Relaxed structures from a DFT study of a free-standing (101) film of 6 cation layers cut from tetragonal (P42/nmc) Hf0.5Zr0.5O2; indexed on a 3.6 × 3.6 × 5.2 Å cell, Hf and Zr in alternate planes, bare, doped with 1 Ti for Hf per 45 Å² cell

They can include metastable forms, forms that only their symmetry keeps from distorting, and reference structures, such as a clean host or a free molecule. Many lattices were held, and may come from another functional. Learned potentials proposed many of the starting structures, and made any amorphous part.

A film (11 Hf, 48 O, 1 Ti and 12 Zr atoms), relaxed in r2SCAN+rVV10:
72
Lattice="7.1594 0 0 3.5797 6.2971 0 0 0 30.9" pbc="T T F"
O 7.731 6.028 6.978
O 5.393 3.992 7.257
O 0.108 0.084 7.423
O 8.84 3.445 7.395
Zr 5.33 0.91 8.05
Hf 3.551 4.26 7.965
O 3.631 2.102 8.099
Hf 7.131 4.485 8.099
Zr 1.618 1.451 8.175
O 6.934 2.291 8.737
O 9.04 5.447 9.091
O 5.896 5.984 9.101
O 4.032 4.025 9.917
O 1.797 2.03 10.242
O 5.12 1.436 10.337
O 7.211 4.281 10.411
Hf 6.958 2.281 10.885
Zr 5.314 5.387 10.956
O 7.163 0.146 11.094
Zr 8.754 5.663 11.102
Hf 3.525 2.456 11.202
O 3.337 0.284 11.734
O 5.376 3.475 11.992
O 2.305 3.986 12.086
O 7.597 2.057 12.89
O 5.359 0.06 13.253
O 5.109 5.765 13.34
O 3.608 2.283 13.371
Hf 3.377 0.28 13.895
Zr 8.858 3.391 13.957
Zr 5.159 3.696 14.048
O 7.139 4.459 14.048
Hf 7.082 0.495 14.159
O 3.328 4.574 14.705
O 1.801 1.504 14.984
O 5.853 2.028 15.066
O 4.002 0.069 15.883
O 5.351 4.402 16.222
O 7.166 0.309 16.337
O 8.667 3.789 16.309
Zr 5.262 1.401 16.933
Hf 3.367 4.6 16.86
Zr 1.572 1.71 17.031
O 3.549 2.483 17.024
Hf 7.066 4.815 17.156
O 6.886 2.602 17.668
O 8.959 5.81 17.973
O 2.264 0.056 18.062
O 3.987 4.384 18.866
O 1.761 2.426 19.193
O 5.048 1.787 19.28
O 7.165 4.632 19.32
Hf 6.91 2.63 19.787
Zr 5.233 5.707 19.937
O 7.121 0.522 19.952
Zr 8.763 6.01 20.039
Hf 3.47 2.827 20.124
O 3.309 0.567 20.705
O 5.382 3.819 20.938
O 9.443 4.37 21.088
O 7.582 2.493 21.751
O 5.453 0.463 22.227
O 3.628 2.59 22.243
O 4.976 6.054 22.237
Hf 3.21 0.611 22.752
Ti 7.029 1.212 22.921
Zr 8.999 3.744 23.022
Zr 5.153 3.984 22.997
O 7.182 4.941 23.319
O 1.782 1.777 23.795
O 6.081 2.385 23.922
O 3.439 4.554 23.905

A film (11 Hf, 48 O, 1 Ti and 12 Zr atoms), relaxed in r2SCAN+rVV10:
72
Lattice="7.1594 0 0 3.5797 6.2971 0 0 0 30.7" pbc="T T F"
O 3.572 0.177 6.999
O 7.122 0.176 7.005
O 5.368 3.679 7.194
O 8.956 3.664 7.203
Hf 3.583 4.591 7.836
Hf 7.155 4.593 7.832
Zr 5.396 1.338 7.907
Zr 1.811 1.376 7.918
O 3.595 2.252 8.506
O 7.166 2.267 8.488
O 5.36 5.783 8.734
O 8.932 5.77 8.748
O 3.573 4.381 9.897
O 7.143 4.379 9.897
O 1.788 1.63 10.144
O 5.395 1.613 10.154
Hf 3.597 2.489 10.736
Hf 7.169 2.508 10.753
Zr 5.39 5.618 10.783
Zr 8.957 5.632 10.805
O 3.586 0.222 11.337
O 7.184 0.189 11.407
O 5.357 3.721 11.634
O 8.924 3.732 11.638
O 3.535 2.283 12.811
O 7.131 2.303 12.842
O 5.434 5.874 13.133
O 8.931 5.929 13.124
Hf 7.2 0.402 13.687
Zr 5.405 3.615 13.712
Zr 8.995 3.557 13.701
Hf 3.597 0.472 13.757
O 3.598 4.481 14.13
O 7.219 4.428 14.374
O 1.766 1.682 14.615
O 5.259 1.763 14.626
O 7.006 0.185 15.732
O 3.526 0.267 15.86
O 5.345 4.032 16.047
O 9.102 3.857 16.074
Zr 5.437 1.511 16.633
Hf 7.259 4.611 16.608
Zr 1.88 1.626 16.703
Hf 3.644 4.765 16.801
O 7.182 2.474 16.897
O 3.702 2.452 17.355
O 8.899 5.905 17.607
O 5.08 6.188 17.72
O 6.809 4.401 18.642
O 1.767 2.238 18.95
O 3.566 4.574 18.936
O 5.59 1.822 18.984
Hf 3.71 2.589 19.56
Zr 9.106 6.002 19.613
Zr 5.473 5.636 19.685
O 3.65 0.502 19.936
Hf 7.233 2.737 19.875
O 7.285 0.496 20.387
O 8.456 4.355 20.625
O 5.318 3.737 20.712
O 2.993 2.535 21.52
O 5.655 6.034 21.78
O 7.289 2.557 21.943
O 8.956 6.235 22.311
Zr 0.346 0.531 22.552
Zr 8.864 4.071 22.552
Hf 3.53 0.994 22.676
Ti 5.514 3.868 22.673
O 3.761 4.747 23.057
O 4.955 2.343 23.41
O 7.07 4.615 23.441
O 1.848 1.392 23.701

A film (11 Hf, 48 O, 1 Ti and 12 Zr atoms), relaxed in r2SCAN+rVV10:
72
Lattice="7.1594 0 0 3.5797 6.2971 0 0 0 30.7" pbc="T T F"
O 3.559 0.207 6.99
O 7.121 0.206 6.98
O 5.364 3.704 7.174
O 8.936 3.696 7.179
Hf 3.57 4.622 7.814
Hf 7.146 4.618 7.811
Zr 1.799 1.392 7.898
Zr 5.375 1.372 7.893
O 3.578 2.297 8.47
O 7.155 2.282 8.486
O 5.342 5.805 8.717
O 8.936 5.797 8.725
O 3.567 4.409 9.883
O 7.14 4.41 9.872
O 1.794 1.645 10.125
O 5.357 1.639 10.129
Hf 3.578 2.529 10.722
Hf 7.154 2.524 10.717
Zr 5.358 5.642 10.772
Zr 8.943 5.647 10.781
O 7.152 0.243 11.343
O 3.568 0.216 11.376
O 5.365 3.744 11.61
O 8.929 3.745 11.608
O 3.575 2.328 12.796
O 7.154 2.326 12.806
O 5.338 5.892 13.106
O 8.956 5.902 13.103
Hf 3.564 0.451 13.673
Hf 7.15 0.474 13.694
Zr 5.357 3.606 13.693
Zr 8.922 3.592 13.687
O 7.145 4.485 14.231
O 3.554 4.435 14.321
O 1.795 1.713 14.563
O 5.373 1.721 14.564
O 3.598 0.255 15.741
O 7.185 0.273 15.757
O 5.388 3.915 16.038
O 8.872 3.869 16.04
Zr 5.318 1.548 16.616
Zr 1.765 1.578 16.638
Hf 3.533 4.667 16.595
Hf 7.131 4.74 16.686
O 3.559 2.477 17.018
O 7.105 2.407 17.267
O 8.967 5.959 17.521
O 5.459 6.029 17.576
O 3.667 4.481 18.668
O 7.195 4.531 18.792
O 5.217 1.854 18.973
O 1.825 2.02 18.969
Hf 7.056 2.598 19.488
Zr 5.279 5.751 19.602
Zr 8.963 5.842 19.587
Hf 3.519 2.743 19.772
O 7.155 0.475 19.851
O 3.521 0.384 20.203
O 5.3 3.898 20.596
O 9.292 4.147 20.661
O 7.423 2.548 21.495
O 5.381 0.221 21.835
O 3.506 2.378 21.894
O 5.289 6.26 21.87
Ti 3.567 0.486 22.102
Zr 8.957 3.755 22.682
Zr 5.304 3.961 22.666
Hf 7.168 1.037 22.77
O 7.193 4.929 22.998
O 3.528 4.807 23.291
O 5.775 2.292 23.582
O 1.443 2.097 23.72

A film (11 Hf, 48 O, 1 Ti and 12 Zr atoms), relaxed in r2SCAN+rVV10:
72
Lattice="7.1594 0 0 3.5797 6.2971 0 0 0 30.5" pbc="T T F"
O 3.548 0.262 7.004
O 7.087 0.26 6.997
O 8.91 3.744 7.196
O 5.333 3.763 7.185
Hf 3.545 4.674 7.828
Hf 7.116 4.671 7.826
Zr 5.343 1.409 7.903
Zr 1.766 1.458 7.918
O 3.551 2.349 8.49
O 7.12 2.341 8.496
O 8.908 5.845 8.744
O 5.32 5.861 8.724
O 3.543 4.466 9.895
O 7.113 4.465 9.889
O 1.758 1.701 10.134
O 5.331 1.682 10.147
Hf 3.55 2.581 10.732
Hf 7.118 2.58 10.731
Zr 5.33 5.689 10.778
Zr 8.912 5.701 10.805
O 3.53 0.279 11.381
O 7.132 0.29 11.375
O 5.336 3.798 11.617
O 8.907 3.789 11.619
O 3.573 2.383 12.812
O 7.101 2.385 12.818
O 5.326 5.915 13.12
O 8.914 5.967 13.101
Hf 3.525 0.511 13.681
Hf 7.135 0.516 13.694
Zr 8.898 3.626 13.695
Zr 5.331 3.658 13.714
O 3.508 4.51 14.294
O 7.141 4.529 14.289
O 1.76 1.762 14.538
O 5.345 1.739 14.583
O 3.449 0.336 15.764
O 7.265 0.309 15.771
O 5.327 3.989 16.004
O 8.889 3.828 16.054
Zr 5.289 1.574 16.613
Hf 3.492 4.727 16.598
Hf 7.129 4.758 16.645
Zr 1.75 1.566 16.673
O 3.587 2.513 17.196
O 7.028 2.459 17.195
O 8.924 6.007 17.389
O 5.449 5.983 17.722
O 7.434 4.502 18.67
O 3.451 4.64 18.66
O 1.742 2.031 18.83
O 5.273 1.688 19.013
Hf 7.05 2.656 19.415
Zr 3.516 2.741 19.532
Ti 5.186 5.755 19.603
Zr 8.899 5.793 19.553
O 7.241 0.46 20.068
O 3.292 0.272 20.15
O 5.348 3.995 20.196
O 9.17 3.965 20.58
O 7.085 2.632 21.446
O 3.857 2.384 21.571
O 8.907 6.248 21.734
O 5.139 5.857 21.855
Hf 3.327 0.461 22.238
Hf 7.074 0.85 22.361
Zr 5.305 3.669 22.479
Zr 8.943 3.763 22.558
O 1.8 1.749 23.111
O 7.174 4.786 23.061
O 3.498 4.462 23.269
O 5.818 1.997 23.503

A film (11 Hf, 48 O, 1 Ti and 12 Zr atoms), relaxed in r2SCAN+rVV10:
72
Lattice="7.1594 0 0 3.5797 6.2971 0 0 0 30.4" pbc="T T F"
O 3.585 0.224 7.004
O 7.161 0.227 6.995
O 5.38 3.72 7.191
O 8.952 3.719 7.192
Hf 3.586 4.64 7.83
Hf 7.165 4.637 7.827
Zr 1.798 1.401 7.911
Zr 5.379 1.397 7.91
O 3.587 2.316 8.482
O 7.166 2.304 8.502
O 5.367 5.82 8.735
O 8.961 5.819 8.737
O 3.587 4.427 9.898
O 7.164 4.432 9.889
O 1.805 1.66 10.139
O 5.368 1.659 10.14
Hf 3.587 2.547 10.727
Hf 7.166 2.543 10.735
Zr 5.377 5.659 10.792
Zr 8.953 5.662 10.794
O 3.585 0.24 11.395
O 7.167 0.261 11.354
O 5.386 3.759 11.624
O 8.943 3.76 11.62
O 7.167 2.346 12.827
O 3.581 2.355 12.802
O 5.363 5.906 13.118
O 8.969 5.91 13.114
Hf 3.586 0.485 13.698
Hf 7.167 0.483 13.685
Zr 5.371 3.614 13.711
Zr 8.966 3.603 13.702
O 3.585 4.456 14.34
O 7.173 4.497 14.266
O 1.829 1.725 14.574
O 5.334 1.729 14.569
O 7.155 0.31 15.719
O 3.575 0.283 15.796
O 5.409 3.889 16.046
O 8.934 3.856 16.047
Zr 5.401 1.55 16.643
Hf 7.181 4.713 16.588
Zr 1.8 1.582 16.659
Hf 3.583 4.724 16.66
O 3.612 2.474 17.142
O 7.165 2.406 17.301
O 5.217 6.004 17.541
O 9.07 5.978 17.522
O 7.162 4.62 18.612
O 3.505 4.417 18.799
O 5.303 1.84 18.961
O 1.905 1.984 18.972
Ti 3.635 2.63 19.415
Hf 7.156 2.731 19.587
Zr 5.448 5.758 19.581
Zr 8.941 5.816 19.617
O 3.582 0.441 20.14
O 7.227 0.426 20.133
O 5.516 3.92 20.383
O 8.563 4.046 20.556
O 3.499 2.678 21.302
O 6.976 2.429 21.667
O 5.453 5.983 21.802
O 8.957 6.223 21.849
Hf 7.306 0.532 22.317
Hf 3.588 0.906 22.309
Zr 5.386 3.753 22.485
Zr 8.865 3.794 22.538
O 3.535 4.762 23.072
O 1.799 1.802 23.195
O 7.15 4.574 23.243
O 4.878 2.041 23.405

A film (11 Hf, 48 O, 1 Ti and 12 Zr atoms), relaxed in r2SCAN+rVV10:
72
Lattice="7.1594 0 0 3.5797 6.2971 0 0 0 30.5" pbc="T T F"
O 0.188 0.261 6.994
O 3.576 0.302 7.187
O 8.897 3.803 7.246
O 5.411 3.718 7.28
Hf 3.558 4.707 7.946
Hf 7.166 4.663 7.895
Zr 1.711 1.359 7.966
Zr 5.26 1.55 8.031
O 3.525 2.487 8.509
O 7.13 2.285 8.677
O 5.293 5.806 8.849
O 9.102 5.911 8.787
O 7.223 4.513 9.911
O 3.556 4.476 10.085
O 1.849 1.646 10.222
O 5.238 1.694 10.22
Hf 3.519 2.603 10.804
Hf 7.145 2.559 10.837
Zr 5.343 5.714 10.908
Zr 8.934 5.702 10.858
O 7.133 0.409 11.286
O 3.566 0.168 11.633
O 5.542 3.797 11.716
O 8.798 3.769 11.716
O 3.587 2.444 12.815
O 7.158 2.249 13.052
O 5.159 5.97 13.21
O 9.131 5.953 13.2
Ti 7.134 0.501 13.744
Hf 3.572 0.524 13.786
Zr 5.345 3.616 13.798
Zr 8.958 3.617 13.799
O 7.151 4.62 14.218
O 3.571 4.351 14.521
O 5.156 1.744 14.64
O 2.018 1.759 14.653
O 7.161 0.365 15.635
O 3.582 0.274 15.918
O 5.444 3.859 16.093
O 8.861 3.857 16.101
Zr 1.803 1.579 16.696
Zr 5.338 1.563 16.687
Hf 3.571 4.744 16.653
Hf 7.152 4.725 16.709
O 3.576 2.524 17.238
O 7.142 2.364 17.345
O 5.242 5.974 17.541
O 9.094 5.977 17.544
O 7.199 4.577 18.739
O 3.583 4.544 18.786
O 1.818 1.824 19.027
O 5.306 1.774 19.032
Hf 7.123 2.649 19.566
Hf 3.568 2.694 19.648
Zr 5.304 5.772 19.638
Zr 8.951 5.8 19.662
O 7.146 0.452 20.207
O 3.527 0.333 20.287
O 5.411 3.878 20.467
O 9.017 3.918 20.543
O 7.2 2.541 21.619
O 3.679 2.462 21.695
O 5.277 5.983 21.884
O 8.951 6.126 21.903
Hf 3.451 0.519 22.418
Hf 7.11 0.738 22.5
Zr 5.377 3.674 22.587
Zr 8.994 3.7 22.6
O 7.177 4.715 23.175
O 3.566 4.59 23.255
O 1.829 1.752 23.36
O 5.638 1.885 23.506

A film (11 Hf, 48 O, 1 Ti and 12 Zr atoms), relaxed in r2SCAN+rVV10:
72
Lattice="7.1594 0 0 3.5797 6.2971 0 0 0 30.5" pbc="T T F"
O 3.562 0.255 7.025
O 7.152 0.258 7.024
O 5.369 3.731 7.224
O 8.946 3.76 7.202
Zr 1.797 1.408 7.918
Zr 5.377 1.451 7.945
Hf 3.573 4.668 7.853
Hf 7.161 4.665 7.851
O 3.563 2.343 8.515
O 7.179 2.34 8.521
O 5.357 5.846 8.752
O 8.944 5.843 8.755
O 3.601 4.457 9.921
O 7.125 4.459 9.914
O 5.369 1.714 10.141
O 1.793 1.656 10.173
Hf 3.566 2.567 10.754
Hf 7.177 2.569 10.754
Zr 5.37 5.697 10.817
Zr 8.95 5.675 10.804
O 3.608 0.283 11.389
O 7.132 0.292 11.387
O 8.937 3.795 11.612
O 5.369 3.759 11.662
O 3.453 2.368 12.845
O 7.267 2.375 12.859
O 5.369 5.997 13.088
O 8.953 5.875 13.155
Hf 3.599 0.499 13.707
Hf 7.144 0.497 13.71
Zr 5.386 3.638 13.704
Zr 8.95 3.607 13.755
O 3.649 4.504 14.299
O 7.102 4.531 14.313
O 5.356 1.778 14.494
O 1.781 1.696 14.762
O 3.742 0.329 15.75
O 6.943 0.296 15.736
O 8.943 4.004 15.923
O 5.402 3.781 16.166
Zr 5.384 1.56 16.624
Zr 3.576 4.744 16.588
Hf 7.181 4.779 16.61
Ti 1.855 1.564 16.663
O 3.43 2.425 17.191
O 7.382 2.37 17.209
O 5.385 6.113 17.356
O 8.895 5.949 17.573
O 6.985 4.538 18.681
O 3.691 4.592 18.66
O 5.393 1.955 18.826
O 1.876 1.692 19.074
Hf 7.264 2.633 19.444
Hf 3.619 2.704 19.576
Zr 5.401 5.824 19.578
Zr 9.043 5.757 19.585
O 7.137 0.472 20.127
O 3.723 0.364 20.207
O 8.97 3.875 20.308
O 5.166 3.953 20.542
O 7.15 2.603 21.493
O 3.402 2.43 21.637
O 5.386 6.195 21.789
O 9.082 5.908 21.852
Hf 3.757 0.492 22.333
Hf 7.211 0.809 22.397
Zr 5.323 3.734 22.546
Zr 8.967 3.67 22.504
O 7.122 4.746 23.098
O 5.349 1.742 23.22
O 3.61 4.542 23.234
O 1.414 1.941 23.476

A film (11 Hf, 48 O, 1 Ti and 12 Zr atoms), relaxed in r2SCAN+rVV10:
72
Lattice="7.1594 0 0 3.5797 6.2971 0 0 0 30.4" pbc="T T F"
O 3.778 0.273 7.007
O 7.163 0.314 7.208
O 9 3.726 7.294
O 5.322 3.816 7.26
Hf 3.592 4.672 7.911
Zr 5.296 1.368 7.982
Zr 1.685 1.563 8.047
Hf 7.142 4.718 7.963
O 7.11 2.503 8.523
O 3.557 2.296 8.695
O 5.536 5.923 8.803
O 8.876 5.813 8.864
O 3.652 4.527 9.926
O 7.142 4.487 10.105
O 1.662 1.703 10.234
O 5.437 1.653 10.237
Hf 7.104 2.613 10.818
Hf 3.572 2.57 10.854
Zr 5.361 5.711 10.874
Zr 8.929 5.724 10.924
O 3.56 0.422 11.303
O 7.152 0.177 11.652
O 5.223 3.775 11.73
O 9.132 3.805 11.728
O 7.176 2.456 12.829
O 3.583 2.259 13.07
O 5.561 5.956 13.214
O 8.743 5.974 13.222
Ti 3.562 0.509 13.754
Hf 7.161 0.531 13.802
Zr 5.389 3.625 13.815
Zr 8.932 3.619 13.81
O 3.578 4.629 14.234
O 7.162 4.359 14.539
O 1.58 1.748 14.654
O 5.606 1.762 14.661
O 3.585 0.378 15.647
O 7.167 0.281 15.936
O 5.289 3.859 16.108
O 9.033 3.851 16.104
Zr 1.779 1.571 16.705
Zr 5.388 1.572 16.703
Hf 3.579 4.726 16.71
Hf 7.162 4.749 16.667
O 7.163 2.529 17.254
O 3.584 2.373 17.366
O 5.523 5.974 17.549
O 8.809 5.971 17.544
O 3.584 4.595 18.737
O 7.166 4.547 18.813
O 1.754 1.786 19.033
O 5.414 1.784 19.033
Hf 3.584 2.664 19.6
Hf 7.163 2.68 19.617
Zr 5.391 5.783 19.658
Zr 8.935 5.783 19.658
O 3.583 0.438 20.238
O 7.163 0.355 20.292
O 5.329 3.879 20.493
O 9.002 3.879 20.494
O 3.587 2.5 21.67
O 7.166 2.507 21.655
O 5.4 6.03 21.884
O 8.926 6.03 21.883
Hf 7.161 0.593 22.443
Hf 3.582 0.642 22.468
Zr 5.38 3.674 22.583
Zr 8.95 3.674 22.583
O 7.164 4.628 23.219
O 3.584 4.677 23.187
O 1.796 1.773 23.393
O 5.381 1.773 23.393
